Relaxed structures from a DFT study of these cases:
- Si vacancy in PdSi (Pnma)
- interstitial Si in PdSi (Pnma)
- Pd vacancy in PdSi (Pnma)
- interstitial Pd in PdSi (Pnma)
- Si on Pd's site in PdSi (Pnma)
- Pd on Si's site in PdSi (Pnma)

They can include metastable forms and reference structures, such as a clean host or a free molecule. Learned potentials proposed many of the starting structures, and made any amorphous part.

A periodic cell (Pd95Si96), relaxed in r2SCAN:
191
Lattice="-11.1662 10.3421 0 11.1662 10.3421 0 0 10.3421 -12.2719" pbc="T T T"
Si 1.811 12.929 -11.836
Si -3.772 16.371 -11.828
Si 1.819 16.38 -11.84
Si -9.359 19.823 -11.831
Si -3.772 19.826 -11.828
Si 1.819 19.818 -11.84
Si 7.387 19.813 -11.839
Si -3.776 23.273 -11.832
Si 1.811 23.268 -11.836
Si 7.39 23.267 -11.832
Si -3.779 26.726 -11.839
Si 1.807 26.716 -11.831
Pd 0.011 11.201 -11.102
Pd 5.597 14.641 -11.088
Pd -5.568 14.657 -11.101
Pd 0.02 14.651 -11.103
Pd -5.564 18.099 -11.096
Pd 0.017 18.099 -11.096
Pd 5.606 18.099 -11.08
Pd -5.568 21.541 -11.101
Pd 0.02 21.546 -11.103
Pd 5.597 21.557 -11.088
Pd 0.011 24.996 -11.102
Pd 0.016 28.441 -11.1
Pd -2.774 14.641 -10.376
Pd 2.808 14.653 -10.388
Pd -8.355 18.099 -10.381
Pd -2.769 18.099 -10.377
Pd 2.807 18.099 -10.377
Pd 8.396 18.099 -10.372
Pd -8.36 21.547 -10.378
Pd 2.808 21.545 -10.388
Pd 8.386 21.542 -10.382
Pd -2.774 21.556 -10.376
Pd -2.78 24.997 -10.382
Pd 2.806 24.993 -10.378
Si -0.985 9.479 -9.644
Si -0.984 12.926 -9.645
Si 4.602 12.92 -9.642
Si -6.566 16.376 -9.644
Si -0.984 16.37 -9.646
Si 4.605 16.369 -9.641
Si -6.566 19.821 -9.644
Si -0.984 19.827 -9.646
Si 4.605 19.828 -9.641
Si -0.984 23.272 -9.645
Si 4.602 23.277 -9.642
Si -0.985 26.719 -9.644
Si 0.985 11.2 -8.762
Si 6.564 14.643 -8.753
Si -4.611 14.666 -8.762
Si 0.988 14.65 -8.764
Si -10.178 18.099 -8.76
Si -4.585 18.099 -8.765
Si 0.984 18.099 -8.758
Si 6.566 18.099 -8.756
Si -4.611 21.531 -8.762
Si 0.988 21.547 -8.764
Si 6.564 21.555 -8.753
Si 0.985 24.998 -8.762
Pd -2.812 9.483 -8.028
Pd 2.779 9.457 -8.025
Pd -2.811 12.932 -8.025
Pd 2.777 12.915 -8.026
Pd -8.387 16.398 -8.025
Pd -2.81 16.37 -8.028
Pd 2.777 16.369 -8.031
Pd 8.354 16.373 -8.028
Pd -2.81 19.828 -8.028
Pd 2.777 19.828 -8.031
Pd -2.811 23.266 -8.025
Pd 2.777 23.282 -8.026
Pd -0.019 9.478 -7.31
Pd -5.605 12.949 -7.298
Pd -0.017 12.929 -7.31
Pd 5.561 12.907 -7.298
Pd -5.597 16.432 -7.301
Pd -0.018 16.372 -7.307
Pd 5.566 16.375 -7.302
Pd -5.597 19.766 -7.301
Pd -0.018 19.826 -7.307
Pd 5.566 19.822 -7.302
Pd -0.017 23.268 -7.31
Pd -0.019 26.719 -7.31
Si -1.808 7.757 -6.573
Si -1.812 11.207 -6.578
Si 3.786 11.172 -6.575
Si 3.774 14.643 -6.578
Si 9.354 14.648 -6.578
Si -7.381 14.683 -6.575
Si -1.82 14.657 -6.564
Si -1.816 18.099 -6.586
Si 3.772 18.099 -6.578
Si -1.82 21.54 -6.564
Si 3.774 21.554 -6.578
Si -7.293 18.099 -6.504
Si -3.772 9.484 -5.69
Si 1.815 9.486 -5.703
Si -3.794 12.946 -5.685
Si 1.809 12.921 -5.692
Si 7.373 12.91 -5.685
Si -9.351 16.369 -5.703
Si -3.801 16.382 -5.666
Si 1.809 16.37 -5.691
Si 7.394 16.372 -5.69
Si -3.801 19.815 -5.666
Si 1.809 19.827 -5.691
Si 1.809 23.276 -5.692
Pd 0.015 4.314 -4.966
Pd 0.028 7.757 -4.958
Pd -5.57 11.211 -4.961
Pd 0.015 11.199 -4.966
Pd 5.597 14.644 -4.961
Pd 0.021 14.652 -4.963
Pd 0 18.099 -4.957
Pd 5.599 18.099 -4.958
Pd 0.021 21.546 -4.963
Pd 5.594 11.108 -4.95
Pd -5.572 14.747 -4.95
Pd 2.823 7.757 -4.277
Pd -2.801 18.099 -4.285
Pd -2.774 7.757 -4.237
Pd -2.779 11.216 -4.242
Pd 2.805 11.212 -4.246
Pd -8.361 14.643 -4.246
Pd -2.777 14.638 -4.23
Pd 2.813 14.639 -4.241
Pd 8.387 14.64 -4.242
Pd 2.805 18.099 -4.242
Pd -2.777 21.56 -4.23
Pd 2.813 21.558 -4.241
Si 4.65 9.314 -3.566
Si -6.516 16.541 -3.566
Si -0.989 6.029 -3.511
Si -6.566 9.484 -3.512
Si -0.989 9.484 -3.511
Si -0.979 12.926 -3.51
Si 4.612 12.888 -3.519
Si 10.188 12.929 -3.51
Si -6.555 12.968 -3.519
Si -0.988 16.374 -3.508
Si 4.601 16.372 -3.512
Si -0.988 19.824 -3.508
Si -4.726 18.099 -2.862
Si 0.99 4.316 -2.627
Si -4.6 7.757 -2.622
Si 0.985 7.757 -2.632
Si -4.605 11.209 -2.632
Si 0.99 11.197 -2.627
Si 6.557 11.195 -2.604
Si 6.561 14.647 -2.632
Si -4.61 14.66 -2.604
Si 0.984 14.655 -2.629
Si 0.989 18.099 -2.623
Si 0.984 21.542 -2.629
Pd -2.809 6.025 -1.894
Pd 2.799 6.049 -1.916
Pd -8.387 9.483 -1.896
Pd -2.809 9.489 -1.894
Pd 2.799 9.465 -1.916
Pd 8.34 9.462 -1.907
Pd -8.386 12.945 -1.896
Pd -2.807 12.928 -1.892
Pd 2.78 12.911 -1.896
Pd 8.359 12.927 -1.892
Pd -2.826 16.394 -1.907
Pd 2.779 16.373 -1.896
Pd -0.016 2.583 -1.178
Pd -0.005 6.04 -1.177
Pd -5.599 9.485 -1.175
Pd -0.005 9.473 -1.177
Pd 5.564 9.459 -1.153
Pd -5.599 12.91 -1.169
Pd -0.016 12.93 -1.178
Pd 5.567 12.946 -1.169
Pd -5.602 16.397 -1.153
Pd -0.022 16.377 -1.174
Pd 5.567 16.37 -1.175
Pd -0.022 19.821 -1.174
Si 3.801 4.332 -0.466
Si 3.801 11.181 -0.466
Si 9.349 11.187 -0.455
Si -1.818 14.668 -0.455
Si -1.807 4.307 -0.44
Si -7.391 7.757 -0.444
Si -1.807 7.757 -0.446
Si 3.789 7.757 -0.437
Si -7.396 11.21 -0.444
Si -1.807 11.206 -0.44
Si 3.77 14.645 -0.444
Si -1.817 18.099 -0.447

A periodic cell (Pd95Si97), relaxed in r2SCAN:
192
Lattice="-11.1662 10.3421 0 11.1662 10.3421 0 0 10.3421 -12.2719" pbc="T T T"
Si 1.806 12.927 -11.827
Si -3.774 16.376 -11.829
Si 1.808 16.377 -11.828
Si -9.36 19.817 -11.833
Si -3.774 19.821 -11.829
Si 1.808 19.82 -11.828
Si 7.406 19.825 -11.823
Si -3.77 23.271 -11.831
Si 1.806 23.271 -11.827
Si 7.396 23.268 -11.831
Si -3.761 26.714 -11.823
Si 1.806 26.722 -11.833
Pd 0.023 11.198 -11.097
Pd -5.568 14.647 -11.121
Pd 5.599 14.642 -11.088
Pd 0.016 14.652 -11.098
Pd -5.566 18.099 -11.098
Pd 0.014 18.099 -11.096
Pd 5.597 18.099 -11.091
Pd -5.568 21.55 -11.121
Pd 0.016 21.546 -11.098
Pd 5.599 21.556 -11.088
Pd 0.023 24.999 -11.097
Pd 0.021 28.441 -11.1
Pd -2.77 14.651 -10.38
Pd 2.803 14.657 -10.373
Pd -8.351 18.099 -10.371
Pd -2.783 18.099 -10.368
Pd 2.804 18.099 -10.374
Pd 8.396 18.099 -10.379
Pd -8.357 21.54 -10.378
Pd -2.77 21.546 -10.38
Pd 2.803 21.54 -10.373
Pd 8.401 21.542 -10.378
Pd -2.765 24.997 -10.378
Pd 2.809 24.999 -10.378
Si 4.594 12.929 -9.652
Si -6.563 16.362 -9.664
Si -6.563 19.836 -9.664
Si 4.594 23.269 -9.652
Si -0.97 9.477 -9.638
Si -0.977 12.925 -9.648
Si -0.988 16.377 -9.642
Si 4.6 16.373 -9.642
Si -0.988 19.82 -9.642
Si 4.6 19.825 -9.642
Si -0.977 23.273 -9.648
Si -0.97 26.72 -9.638
Si 0.996 11.195 -8.754
Si -4.601 14.596 -8.802
Si 0.974 14.656 -8.759
Si 6.57 14.666 -8.767
Si -10.172 18.099 -8.761
Si -4.628 18.099 -8.752
Si 0.974 18.099 -8.756
Si 6.57 18.099 -8.76
Si 0.974 21.541 -8.759
Si 6.57 21.531 -8.767
Si -4.601 21.602 -8.802
Si 0.996 25.002 -8.754
Pd -2.8 9.476 -8.032
Pd 2.794 9.468 -8.01
Pd -2.8 12.913 -8.035
Pd 2.77 12.935 -8.03
Pd -8.373 16.387 -8.01
Pd -2.824 16.389 -8.029
Pd 2.77 16.376 -8.03
Pd 8.366 16.379 -8.032
Pd -2.824 19.808 -8.029
Pd 2.77 19.822 -8.03
Pd -2.8 23.284 -8.035
Pd 2.77 23.262 -8.03
Pd -5.6 16.282 -7.36
Pd -5.6 19.915 -7.36
Pd 0.005 9.47 -7.302
Pd -5.597 12.896 -7.321
Pd -0.016 12.923 -7.309
Pd 5.569 12.959 -7.321
Pd -0.031 16.375 -7.302
Pd 5.566 16.381 -7.309
Pd -0.031 19.822 -7.302
Pd 5.566 19.816 -7.309
Pd -0.016 23.274 -7.309
Pd 0.005 26.727 -7.302
Si -1.801 7.757 -6.573
Si -1.798 11.192 -6.574
Si 3.78 11.221 -6.577
Si -7.386 14.634 -6.577
Si -1.806 14.642 -6.586
Si 3.767 14.658 -6.577
Si 9.368 14.663 -6.574
Si -7.259 18.099 -6.567
Si -1.83 18.099 -6.574
Si 3.765 18.099 -6.576
Si 3.767 21.539 -6.577
Si -1.806 21.555 -6.586
Si -3.769 9.474 -5.697
Si 1.829 9.471 -5.686
Si -3.764 12.9 -5.702
Si 1.813 12.922 -5.69
Si 7.403 12.956 -5.702
Si -3.789 16.284 -5.724
Si -9.337 16.384 -5.686
Si 1.799 16.379 -5.694
Si 7.398 16.381 -5.697
Si 1.799 19.818 -5.694
Si -3.789 19.913 -5.724
Si 1.813 23.275 -5.69
Pd 0.03 4.317 -4.962
Pd 0.026 7.757 -4.956
Pd -5.568 11.187 -4.965
Pd 0.03 11.196 -4.962
Pd 5.615 11.281 -4.971
Pd -5.551 14.575 -4.971
Pd 0.015 14.648 -4.963
Pd 5.599 14.669 -4.965
Pd -0.022 18.099 -4.955
Pd 5.598 18.099 -4.962
Pd 0.015 21.55 -4.963
Si -5.605 18.099 -4.718
Pd 2.829 7.757 -4.273
Pd -2.919 18.099 -4.305
Pd -2.772 7.757 -4.237
Pd -2.771 11.194 -4.236
Pd 2.822 11.189 -4.243
Pd -2.769 14.625 -4.235
Pd -8.344 14.666 -4.243
Pd 2.805 14.656 -4.24
Pd 8.395 14.662 -4.236
Pd 2.801 18.099 -4.242
Pd 2.805 21.541 -4.24
Pd -2.769 21.572 -4.235
Si -0.979 6.034 -3.505
Si -6.569 9.473 -3.507
Si -0.979 9.479 -3.505
Si 4.657 9.569 -3.458
Si -6.571 12.898 -3.501
Si -0.973 12.916 -3.509
Si 10.193 12.939 -3.509
Si 4.595 12.958 -3.501
Si -6.509 16.286 -3.458
Si -1 16.373 -3.521
Si 4.597 16.382 -3.507
Si -1 19.825 -3.521
Si 0.987 4.314 -2.627
Si -4.602 7.757 -2.627
Si 0.992 7.757 -2.632
Si -4.598 11.196 -2.625
Si 0.987 11.199 -2.627
Si 6.557 11.23 -2.628
Si -4.609 14.625 -2.628
Si 0.977 14.655 -2.626
Si 6.568 14.659 -2.625
Si 0.969 18.099 -2.634
Si 0.977 21.542 -2.626
Si -4.587 18.099 -2.466
Pd -2.807 6.038 -1.891
Pd 2.787 6.044 -1.894
Pd -8.397 9.473 -1.896
Pd -2.807 9.476 -1.891
Pd 2.787 9.47 -1.894
Pd 8.347 9.487 -1.913
Pd -8.397 12.931 -1.896
Pd -2.806 12.927 -1.893
Pd 2.769 12.924 -1.896
Pd 8.36 12.928 -1.893
Pd -2.819 16.368 -1.913
Pd 2.769 16.382 -1.896
Pd -0.017 2.585 -1.173
Pd -0.008 6.036 -1.175
Pd -5.6 9.477 -1.175
Pd -0.008 9.477 -1.175
Pd -5.602 12.914 -1.171
Pd -0.017 12.928 -1.173
Pd 5.564 12.941 -1.171
Pd -0.027 16.378 -1.179
Pd 5.566 16.379 -1.175
Pd -0.027 19.819 -1.179
Pd 5.564 9.518 -1.127
Pd -5.602 16.337 -1.127
Si -1.807 4.311 -0.444
Si 3.765 4.299 -0.428
Si -7.395 7.757 -0.439
Si -1.807 7.757 -0.436
Si 3.775 7.757 -0.432
Si -7.401 11.201 -0.45
Si -1.807 11.202 -0.444
Si 3.765 11.214 -0.428
Si 9.363 11.203 -0.441
Si -1.804 14.652 -0.441
Si 3.765 14.654 -0.45
Si -1.815 18.099 -0.449

A periodic cell (Pd97Si95), relaxed in r2SCAN:
192
Lattice="-11.1662 10.3421 0 11.1662 10.3421 0 0 10.3421 -12.2719" pbc="T T T"
Si 7.375 19.82 -11.859
Si -3.791 26.719 -11.859
Si 1.805 12.926 -11.832
Si -3.777 16.37 -11.834
Si 1.813 16.382 -11.832
Si -9.36 19.815 -11.837
Si -3.777 19.827 -11.834
Si 1.813 19.815 -11.832
Si -3.764 23.282 -11.83
Si 1.805 23.271 -11.832
Si 7.402 23.258 -11.83
Si 1.806 26.724 -11.837
Pd 0.018 11.202 -11.097
Pd -5.565 14.633 -11.113
Pd 0.013 14.645 -11.099
Pd -5.565 18.099 -11.114
Pd 0.016 18.099 -11.1
Pd 5.596 18.099 -11.067
Pd -5.565 21.564 -11.113
Pd 0.013 21.552 -11.099
Pd 0.018 24.995 -11.097
Pd -0.016 28.441 -11.123
Pd 5.593 14.572 -11.018
Pd 5.593 21.625 -11.018
Pd 2.796 14.65 -10.361
Pd -2.773 14.653 -10.386
Pd -8.364 18.099 -10.392
Pd -2.779 18.099 -10.389
Pd 2.808 18.099 -10.375
Pd 8.38 18.099 -10.39
Pd -8.364 21.541 -10.384
Pd -2.773 21.544 -10.386
Pd 2.796 21.548 -10.361
Pd 8.393 21.53 -10.368
Pd -2.773 25.009 -10.368
Pd 2.803 24.999 -10.384
Si -0.995 9.471 -9.655
Si -6.571 16.368 -9.673
Si -0.977 16.375 -9.651
Si -6.571 19.83 -9.673
Si -0.977 19.822 -9.651
Si -0.995 26.726 -9.655
Si -0.988 12.925 -9.641
Si 4.587 12.89 -9.613
Si 4.605 16.36 -9.639
Si 4.605 19.838 -9.639
Si -0.988 23.273 -9.641
Si 4.587 23.308 -9.613
Si 0.974 11.204 -8.762
Si -4.591 14.637 -8.775
Si 0.977 14.644 -8.758
Si -10.202 18.099 -8.787
Si -4.602 18.099 -8.773
Si 0.989 18.099 -8.761
Si 6.567 18.099 -8.755
Si -4.591 21.56 -8.775
Si 0.977 21.553 -8.758
Si 0.974 24.994 -8.762
Si 6.571 14.64 -8.735
Si 6.571 21.557 -8.735
Pd 2.759 9.482 -8.054
Pd -8.407 16.373 -8.054
Pd -2.813 9.477 -8.025
Pd -2.807 12.932 -8.024
Pd 2.767 12.912 -8.017
Pd -2.799 16.383 -8.043
Pd 2.781 16.371 -8.028
Pd 8.354 16.378 -8.025
Pd -2.799 19.814 -8.043
Pd 2.781 19.826 -8.028
Pd -2.807 23.265 -8.024
Pd 2.767 23.285 -8.017
Pd -5.601 16.342 -7.37
Pd -5.601 19.856 -7.37
Pd -0.024 9.475 -7.314
Pd -5.603 12.946 -7.292
Pd -0.016 12.925 -7.303
Pd 5.563 12.909 -7.292
Pd -0.011 16.37 -7.313
Pd 5.57 16.372 -7.296
Pd -0.011 19.828 -7.313
Pd 5.57 19.825 -7.296
Pd -0.016 23.272 -7.303
Pd -0.024 26.722 -7.314
Si -1.814 7.757 -6.572
Si -1.812 11.206 -6.575
Si 3.769 11.181 -6.567
Si 3.779 14.642 -6.576
Si 9.354 14.649 -6.575
Si -7.397 14.674 -6.567
Si -1.812 14.663 -6.579
Si -7.438 18.099 -6.629
Si -1.774 18.099 -6.602
Si 3.784 18.099 -6.582
Si -1.812 21.534 -6.579
Si 3.779 21.555 -6.576
Si -3.773 9.488 -5.682
Si 1.806 9.472 -5.7
Si 1.813 12.906 -5.676
Si 7.384 12.899 -5.68
Si -3.782 12.956 -5.68
Si -9.36 16.383 -5.7
Si -3.799 16.416 -5.7
Si 1.82 16.369 -5.695
Si 7.393 16.367 -5.682
Si -3.799 19.781 -5.7
Si 1.82 19.828 -5.695
Si 1.813 23.291 -5.676
Pd -5.611 18.099 -5.172
Pd 0.013 4.314 -4.963
Pd 0.013 7.757 -4.96
Pd -5.567 11.224 -4.957
Pd 0.013 11.199 -4.963
Pd 5.593 11.155 -4.955
Pd 5.599 14.632 -4.957
Pd -5.573 14.7 -4.955
Pd 0.021 14.651 -4.966
Pd 0.073 18.099 -4.978
Pd 5.603 18.099 -4.956
Pd 0.021 21.546 -4.966
Pd 2.812 7.757 -4.256
Pd -2.778 14.681 -4.257
Pd -2.68 18.099 -4.346
Pd -2.778 21.517 -4.257
Pd -2.775 7.757 -4.236
Pd -2.781 11.222 -4.239
Pd 2.819 11.175 -4.242
Pd 2.812 14.644 -4.243
Pd 8.386 14.633 -4.239
Pd -8.347 14.681 -4.242
Pd 2.825 18.099 -4.241
Pd 2.812 21.553 -4.243
Si -0.988 6.03 -3.51
Si -6.557 9.492 -3.513
Si -0.988 9.483 -3.51
Si -0.981 12.931 -3.515
Si 4.605 12.889 -3.517
Si 10.185 12.924 -3.515
Si -6.561 12.966 -3.517
Si -0.984 16.389 -3.517
Si 4.609 16.363 -3.513
Si -0.984 19.809 -3.517
Si 4.738 9.328 -3.42
Si -6.429 16.527 -3.42
Si 0.997 4.32 -2.631
Si -4.601 7.757 -2.623
Si 0.998 7.757 -2.628
Si 6.562 11.106 -2.626
Si -4.604 11.239 -2.619
Si 0.997 11.193 -2.631
Si 6.562 14.616 -2.619
Si -4.604 14.749 -2.626
Si 0.98 14.653 -2.633
Pd -4.758 18.099 -2.622
Si 1 18.099 -2.63
Si 0.98 21.545 -2.633
Pd -2.808 6.026 -1.895
Pd 2.77 6.048 -1.899
Pd -8.381 9.49 -1.9
Pd -2.808 9.487 -1.895
Pd 2.77 9.465 -1.899
Pd 8.406 9.572 -1.869
Pd -8.393 12.93 -1.906
Pd 2.773 12.925 -1.906
Pd 8.359 12.903 -1.898
Pd -2.808 12.952 -1.898
Pd -2.76 16.283 -1.869
Pd 2.785 16.365 -1.9
Pd -0.016 2.591 -1.179
Pd -0.015 6.03 -1.174
Pd -5.595 9.492 -1.181
Pd -0.015 9.483 -1.174
Pd -0.016 12.922 -1.179
Pd 5.568 12.877 -1.182
Pd -5.598 12.978 -1.182
Pd 0.007 16.381 -1.183
Pd 5.571 16.363 -1.181
Pd 0.007 19.817 -1.183
Pd 5.451 9.659 -0.998
Pd -5.715 16.196 -0.998
Si -1.809 4.297 -0.452
Si -7.387 7.757 -0.455
Si -1.805 7.757 -0.451
Si 3.829 7.757 -0.452
Si -7.383 11.219 -0.454
Si -1.809 11.216 -0.452
Si 3.783 14.636 -0.454
Si -1.865 18.099 -0.512
Si 3.729 4.278 -0.403
Si 3.729 11.235 -0.403
Si 9.371 11.218 -0.421
Si -1.795 14.637 -0.421
